Relaxed structures: F-43m ZnS(100) on Pna21 ZnGeN2(010)

2 cells of ZnS(100) on 1 of ZnGeN2(010), with [001] along [001]; the film is strained by +1.3% and −3.5% in the plane and +1.5% along its normal. The learned potential PET-MAD placed the film on the substrate, for up to three pairs of terminations. DFT then relaxed up to 6 Å on each side of the interface, with the rest of the substrate held and the rest of the film rigid, and the same atoms of each slab alone.

The interface (12 Ge, 24 N, 14 S and 26 Zn atoms), relaxed in r2SCAN+rVV10:
76
Lattice="5.1819 0 0 0 5.4392 0 0 0 50.4" pbc="T T F"
N 0.705 3.039 6.919
Zn 5.066 4.74 7.238
N 3.161 4.91 7.172
Ge 2.374 3.295 7.328
N 3.169 2.18 8.543
Ge 2.58 0.425 8.649
Zn 5.179 2.222 8.599
N 0.723 0.347 8.754
N 3.314 5.092 10.177
Zn 2.585 3.19 10.306
Ge 5.177 5.018 10.284
N 0.551 3.241 10.358
N 0.561 0.53 11.776
Zn 2.595 0.453 11.88
Ge 0 2.301 11.873
N 3.322 2.36 11.968
N 0.731 3.08 13.386
Ge 2.591 3.138 13.481
Zn 0.004 4.986 13.474
N 3.152 4.909 13.577
N 3.152 2.189 14.986
Ge 2.591 0.418 15.082
Zn 0.004 2.267 15.09
N 0.731 0.36 15.178
N 3.322 5.079 16.596
Zn 2.595 3.172 16.683
Ge 0 5.021 16.691
N 0.561 3.25 16.787
N 0.561 0.53 18.196
Zn 2.595 0.453 18.3
Ge 0 2.301 18.292
N 3.322 2.36 18.388
N 0.731 3.08 19.805
Ge 2.59 3.143 19.891
Zn 0.002 4.983 19.887
N 3.153 4.91 19.989
N 3.155 2.196 21.389
Ge 2.585 0.426 21.483
Zn 0.01 2.256 21.514
N 0.727 0.347 21.577
N 3.32 5.105 23.006
Zn 2.586 3.211 23.056
Ge 5.181 5.025 23.121
N 0.569 3.259 23.263
N 0.579 0.528 24.569
Zn 2.526 0.623 24.597
Ge 5.081 2.204 24.656
N 3.293 2.428 24.74
Zn 2.564 3.548 26.073
S 3.324 0.024 26.911
S 0.62 2.705 26.886
Zn 1.838 1.163 28.204
Zn 4.497 4.041 28.292
S 3.153 2.615 29.567
S 0.587 5.355 29.668
Zn 4.444 1.298 30.973
Zn 1.906 3.969 30.976
S 0.583 2.633 32.336
S 3.174 5.353 32.336
Zn 1.879 1.273 33.698
Zn 4.47 3.993 33.698
S 3.174 2.633 35.061
S 0.583 5.353 35.061
Zn 4.47 1.273 36.424
Zn 1.879 3.993 36.424
S 0.583 2.633 37.786
S 3.174 5.353 37.786
Zn 1.877 1.272 39.148
Zn 4.468 3.992 39.127
S 3.189 2.638 40.505
S 0.565 5.348 40.506
Zn 4.464 1.271 41.892
Zn 1.873 3.99 41.862
S 3.004 0.059 43.285
S 0.749 2.477 43.287
Zn 4.469 3.988 43.502

The strained slab of F-43m ZnS(100) alone (14 S and 14 Zn atoms), relaxed in r2SCAN+rVV10:
28
Lattice="5.1819 0 0 0 5.4392 0 0 0 30.24" pbc="T T F"
Zn 1.882 3.999 6.678
S 3.346 0.07 6.893
S 0.417 2.489 6.896
Zn 1.88 1.279 8.285
Zn 4.47 3.999 8.315
S 3.162 2.643 9.675
S 0.603 5.35 9.675
Zn 4.474 1.277 11.025
Zn 1.883 3.997 11.046
S 0.589 2.636 12.396
S 3.18 5.356 12.396
Zn 1.885 1.276 13.758
Zn 4.476 3.996 13.758
S 3.18 2.636 15.121
S 0.589 5.356 15.121
Zn 4.476 1.276 16.484
Zn 1.885 3.996 16.484
S 0.589 2.636 17.846
S 3.18 5.356 17.846
Zn 1.883 1.275 19.208
Zn 4.474 3.995 19.187
S 3.195 2.641 20.565
S 0.571 5.351 20.566
Zn 1.879 3.993 21.922
Zn 4.47 1.274 21.952
S 3.01 0.062 23.345
S 0.755 2.48 23.347
Zn 4.475 3.991 23.562

The interface (12 Ge, 24 N, 14 S and 26 Zn atoms), relaxed in r2SCAN+rVV10:
76
Lattice="5.1819 0 0 0 5.4392 0 0 0 50.4" pbc="T T F"
N 3.163 2.27 6.887
N 0.75 0.405 7.17
Zn 5.032 2.155 7.193
Ge 2.498 0.713 7.333
N 3.332 5.062 8.541
Zn 2.579 3.211 8.583
Ge 0.012 5.018 8.638
N 0.553 3.254 8.744
N 0.553 0.531 10.163
Zn 2.589 0.462 10.302
Ge 5.174 2.307 10.262
N 3.313 2.367 10.341
N 0.731 3.08 11.766
Ge 2.591 3.138 11.862
Zn 0.004 4.986 11.854
N 3.152 4.909 11.958
N 3.152 2.189 13.367
Ge 2.591 0.418 13.463
Zn 0.004 2.267 13.471
N 0.731 0.36 13.559
N 3.322 5.079 14.976
Zn 2.595 3.172 15.064
Ge 0 5.021 15.072
N 0.561 3.25 15.168
N 0.561 0.53 16.577
Zn 2.595 0.453 16.68
Ge 0 2.301 16.673
N 3.322 2.36 16.768
N 0.731 3.08 18.186
Ge 2.591 3.138 18.281
Zn 0.004 4.986 18.274
N 3.152 4.909 18.378
N 3.152 2.189 19.787
Ge 2.589 0.42 19.874
Zn 0.003 2.262 19.883
N 0.731 0.36 19.979
N 3.323 5.086 21.382
Zn 2.592 3.186 21.471
Ge 0 5.016 21.491
N 0.558 3.243 21.568
N 0.55 0.521 23.008
Zn 2.579 0.522 23.042
Ge 0.028 2.3 23.104
N 3.348 2.39 23.215
N 0.76 3.089 24.57
Ge 2.539 3.338 24.564
Zn 5.099 4.899 24.676
N 3.138 5.03 24.718
Zn 2.349 0.626 26.11
S 3.196 2.578 26.849
S 0.466 5.24 27
Zn 1.795 3.815 28.237
Zn 4.491 1.229 28.327
S 3.099 5.268 29.6
S 0.535 2.57 29.702
Zn 1.841 1.17 31.009
Zn 4.384 3.949 31.007
S 3.115 2.558 32.37
S 0.523 5.277 32.37
Zn 4.41 1.198 33.733
Zn 1.819 3.917 33.733
S 0.523 2.558 35.096
S 3.115 5.277 35.096
Zn 1.819 1.198 36.458
Zn 4.41 3.917 36.458
S 3.115 2.558 37.821
S 0.523 5.277 37.821
Zn 4.408 1.197 39.162
Zn 1.818 3.917 39.182
S 0.505 2.553 40.54
S 3.129 5.282 40.539
Zn 1.813 1.194 41.897
Zn 4.404 3.915 41.927
S 2.944 2.703 43.319
S 0.69 5.121 43.322
Zn 4.409 1.193 43.537

The interface (12 Ge, 24 N, 14 S and 26 Zn atoms), relaxed in r2SCAN+rVV10:
76
Lattice="5.1819 0 0 0 5.4392 0 0 0 51.84" pbc="T T F"
N 0.705 3.039 6.685
N 3.161 4.91 6.938
Zn 5.066 4.74 7.004
Ge 2.374 3.295 7.094
N 3.169 2.18 8.309
Ge 2.58 0.425 8.415
Zn 5.179 2.222 8.365
N 0.723 0.347 8.52
N 3.314 5.092 9.943
N 0.551 3.241 10.123
Zn 2.585 3.19 10.072
Ge 5.177 5.018 10.05
N 0.561 0.53 11.542
Zn 2.595 0.453 11.646
Ge 0 2.301 11.639
N 3.322 2.36 11.734
N 0.731 3.08 13.152
Ge 2.591 3.138 13.247
Zn 0.004 4.986 13.24
N 3.152 4.909 13.344
Ge 2.591 0.418 14.848
N 3.152 2.189 14.752
N 0.731 0.36 14.944
Zn 0.004 2.267 14.856
Zn 2.595 3.172 16.45
N 3.322 5.079 16.362
Ge 0 5.021 16.457
N 0.561 3.25 16.553
N 0.561 0.53 17.962
Zn 2.595 0.453 18.066
Ge 0 2.301 18.058
N 3.322 2.36 18.154
N 0.731 3.08 19.572
Zn 0.003 4.979 19.648
Ge 2.59 3.131 19.674
N 3.154 4.901 19.752
Ge 2.58 0.417 21.237
N 3.143 2.191 21.196
N 0.724 0.365 21.326
Zn 0.002 2.271 21.264
N 3.325 5.066 22.758
Zn 2.582 3.193 22.939
N 0.552 3.288 22.943
Ge 0.008 5.059 22.874
Zn 2.504 0.631 24.234
N 0.593 0.603 24.307
Ge 5.146 2.292 24.402
N 3.348 2.325 24.661
S 0.803 3.531 26.096
Zn 2.845 2.723 26.456
Zn 5.027 4.46 27.875
S 1.051 0.701 28.584
S 3.382 3.186 28.653
Zn 4.82 1.832 29.98
Zn 2.12 4.68 30.003
S 3.488 0.531 31.358
S 0.873 3.259 31.355
Zn 2.184 1.898 32.716
Zn 4.775 4.618 32.716
S 0.888 0.538 34.079
S 3.479 3.258 34.079
Zn 4.775 1.898 35.441
Zn 2.184 4.618 35.441
S 3.479 0.538 36.804
S 0.888 3.258 36.804
Zn 2.184 1.898 38.167
Zn 4.775 4.618 38.167
S 0.888 0.539 39.514
S 3.478 3.259 39.539
Zn 4.784 1.876 40.887
Zn 2.167 4.637 40.889
S 0.885 3.255 42.242
S 3.479 0.536 42.278
Zn 2.492 2.204 43.545
Zn 4.462 4.301 43.549
S 3.469 3.258 45.164

The strained slab of F-43m ZnS(100) alone (14 S and 14 Zn atoms), relaxed in r2SCAN+rVV10:
28
Lattice="5.1819 0 0 0 5.4392 0 0 0 33.6" pbc="T T F"
S 0.889 3.259 7.058
Zn 1.875 2.224 8.687
Zn 5.097 4.303 8.688
S 0.896 0.542 9.96
S 3.486 3.262 10.002
Zn 4.769 1.879 11.354
Zn 2.201 4.643 11.355
S 3.487 0.54 12.725
S 0.896 3.259 12.704
Zn 2.192 1.9 14.074
Zn 4.783 4.619 14.074
S 0.897 0.54 15.437
S 3.488 3.26 15.437
Zn 4.783 1.9 16.799
Zn 2.192 4.619 16.799
S 3.488 0.54 18.162
S 0.897 3.26 18.162
Zn 2.192 1.9 19.524
Zn 4.783 4.619 19.524
S 0.896 0.54 20.871
S 3.487 3.261 20.897
Zn 4.792 1.878 22.245
Zn 2.175 4.639 22.247
S 3.488 0.537 23.636
S 0.894 3.257 23.6
Zn 2.501 2.205 24.903
Zn 4.471 4.303 24.907
S 3.478 3.26 26.522
